Relaxed point defects in TiSb2 (I4/mcm)

Each is one defect in a periodic cell, named by the atoms that it adds and removes. Nearby atoms may have rearranged, and its site needn't be the most stable one. Unless it was free, the lattice is the bulk crystal's, which may come from another functional.

One Ti vacancy (Sb32Ti15), relaxed in r2SCAN:
47
Lattice="6.695 -6.695 5.8044 6.695 6.695 5.8044 -6.695 6.695 5.8044" pbc="T T T"
Sb 2.307 -1.055 2.954
Sb 1.055 2.307 2.954
Ti 0 0 4.314
Ti 3.356 3.339 4.353
Ti -3.339 3.356 4.353
Sb 5.64 -4.388 5.752
Sb 4.354 -1.029 5.789
Sb 2.331 1.025 5.827
Sb -1.025 2.331 5.827
Sb 5.696 2.336 5.812
Sb 1.029 4.354 5.789
Sb 4.388 5.64 5.752
Sb -2.336 5.696 5.812
Ti 3.374 -3.374 7.256
Ti 0 0 7.256
Ti 6.695 0 7.256
Ti -3.374 3.374 7.256
Ti 3.374 3.374 7.256
Ti 0 6.695 7.256
Sb 5.696 -2.336 8.7
Sb 2.331 -1.025 8.684
Sb 9.036 -1.029 8.722
Sb 4.354 1.029 8.722
Sb 1.025 2.331 8.684
Sb 7.694 2.336 8.7
Sb -1.029 4.354 8.722
Sb 2.336 5.696 8.7
Sb -2.336 7.694 8.7
Sb 1.029 9.036 8.722
Sb 5.64 4.388 8.759
Sb 4.388 7.75 8.759
Ti 0 0 10.197
Ti 6.695 0 10.158
Ti 10.034 3.339 10.158
Ti 3.339 3.356 10.158
Ti 0 6.695 10.158
Sb 9.031 0.999 11.616
Sb 2.307 1.055 11.557
Sb 5.666 2.341 11.593
Sb 0.999 4.358 11.616
Sb 7.72 4.364 11.631
Sb 4.364 5.67 11.631
Sb 2.341 7.724 11.593
Sb 1.055 11.083 11.557
Ti 3.321 3.321 13.06
Sb 5.67 4.364 14.489
Sb 4.364 7.72 14.489

One Sb vacancy (Sb31Ti16), relaxed in r2SCAN:
47
Lattice="6.695 -6.695 5.8044 6.695 6.695 5.8044 -6.695 6.695 5.8044" pbc="T T T"
Sb 2.326 -1.021 2.902
Sb 1.01 2.335 2.898
Ti -0.001 0.004 4.358
Ti -3.344 3.347 4.358
Ti 3.352 3.337 4.372
Sb 5.712 -4.33 5.804
Sb 4.461 -1.053 5.804
Sb 2.358 0.993 5.804
Sb -1.02 2.327 5.804
Sb 5.697 2.324 5.804
Sb 1.015 4.363 5.804
Sb -2.354 5.705 5.804
Sb 4.366 5.688 5.804
Ti 3.352 3.337 7.237
Ti -0.01 6.7 7.237
Ti 6.681 6.697 7.247
Ti -0.001 0.004 7.251
Ti 6.685 0.045 7.309
Ti -3.344 3.347 7.251
Sb 8.98 -1.062 8.611
Sb 5.682 -2.338 8.703
Sb 2.326 -1.021 8.707
Sb 4.362 1.014 8.707
Sb 1.01 2.335 8.71
Sb 7.722 2.339 8.711
Sb -1.013 4.357 8.71
Sb 5.687 4.374 8.702
Sb -2.333 7.709 8.707
Sb 4.345 7.692 8.684
Sb 1.027 9.034 8.702
Sb 2.286 5.633 8.802
Ti 3.392 3.338 10.104
Ti -0.01 6.74 10.104
Ti 6.685 0.005 10.176
Ti 10.045 3.333 10.166
Sb 9.035 1.019 11.609
Sb 2.295 1.114 11.609
Sb 5.672 2.349 11.609
Sb 7.716 4.37 11.609
Sb 4.331 5.66 11.609
Sb 2.312 7.679 11.609
Sb 1.023 11.064 11.609
Ti 3.392 3.338 13.114
Ti 10.045 3.333 13.051
Sb 5.687 4.374 14.516
Sb 4.345 7.692 14.534
Ti 6.681 6.697 15.971
